Relaxed surfaces of Sr3Pd2Au3 (Cmcm)

Miller indices refer to the conventional cell with roughly a = 4.5 Å, b = 11.4 Å, c = 16.5 Å. A slab's termination, or an adsorbate's site, needn't be the most stable one. Unless it was free, the lattice is the bulk crystal's, which may come from another functional.

A (001) slab (6 Au, 4 Pd and 6 Sr atoms), relaxed in RPBE:
16
Lattice="4.6003 0 0 2.3002 5.777 0 0 0 30.3588" pbc="T T F"
Au 2.3 4.898 7.773
Sr 2.3 1.454 8.352
Pd 4.6 3.78 8.77
Au 4.6 2.092 10.937
Sr 2.3 4.594 10.954
Pd 4.6 3.737 13.153
Sr 2.3 1.436 13.709
Au 2.3 4.757 14.231
Au 4.6 1.02 16.128
Sr 4.6 4.341 16.649
Pd 2.3 2.04 17.206
Sr 4.6 1.183 19.405
Au 2.3 3.685 19.422
Pd 2.3 1.997 21.589
Sr 4.6 4.323 22.007
Au 4.6 0.879 22.586

A (001) slab with CO added as an adsorbate (12 Au, 1 C, 1 O, 8 Pd and 12 Sr atoms), relaxed in RPBE with the first 22 atoms held:
34
Lattice="2.3002 5.777 0 -6.9005 5.777 0 0 0 30.3588" pbc="T T F"
Au -2.3 4.898 6.523
Au -4.6 10.675 6.523
Sr -4.6 7.231 7.102
Sr 0 7.231 7.102
Pd 0 3.78 7.52
Pd -2.3 9.557 7.52
Au 0 2.092 9.687
Sr -2.3 4.594 9.704
Au -2.3 7.869 9.687
Sr -4.6 10.371 9.704
Pd 0 3.737 11.903
Pd -2.3 9.514 11.903
Sr -4.6 7.213 12.459
Sr 0 7.213 12.459
Au -2.3 4.757 12.981
Au -4.6 10.534 12.981
Au 0 1.02 14.878
Au -2.3 6.797 14.878
Sr -4.6 4.341 15.399
Sr 0 4.341 15.399
Pd -2.3 2.04 15.956
Pd -4.6 7.817 15.956
Sr -0.022 1.155 18.117
Au -2.302 3.755 18.102
Sr -2.276 6.991 18.142
Au -4.618 9.295 18.341
Pd -2.295 2.067 20.251
Sr -0.042 4.362 20.731
Sr -4.522 4.421 20.799
Pd -4.565 8.087 21.039
Au -0.024 0.876 21.209
Au -2.212 6.645 21.304
C -4.549 8.777 22.828
O -4.576 8.897 23.987

A (001) slab (12 Au, 8 Pd and 12 Sr atoms), relaxed in RPBE with the first 22 atoms held:
32
Lattice="2.3002 5.777 0 -6.9005 5.777 0 0 0 30.3588" pbc="T T F"
Au -2.3 4.898 6.523
Au -4.6 10.675 6.523
Sr -4.6 7.231 7.102
Sr 0 7.231 7.102
Pd 0 3.78 7.52
Pd -2.3 9.557 7.52
Au 0 2.092 9.687
Sr -2.3 4.594 9.704
Au -2.3 7.869 9.687
Sr -4.6 10.371 9.704
Pd 0 3.737 11.903
Pd -2.3 9.514 11.903
Sr -4.6 7.213 12.459
Sr 0 7.213 12.459
Au -2.3 4.757 12.981
Au -4.6 10.534 12.981
Au 0 1.02 14.878
Au -2.3 6.797 14.878
Sr -4.6 4.341 15.399
Sr 0 4.341 15.399
Pd -2.3 2.04 15.956
Pd -4.6 7.817 15.956
Sr 0.006 1.18 18.16
Au -2.302 3.682 18.173
Sr -2.302 6.956 18.161
Au -4.598 9.46 18.176
Pd -2.302 1.99 20.337
Pd -4.604 7.761 20.336
Sr -4.603 4.32 20.759
Sr -0.002 4.317 20.757
Au -0.002 0.874 21.346
Au -2.301 6.653 21.346
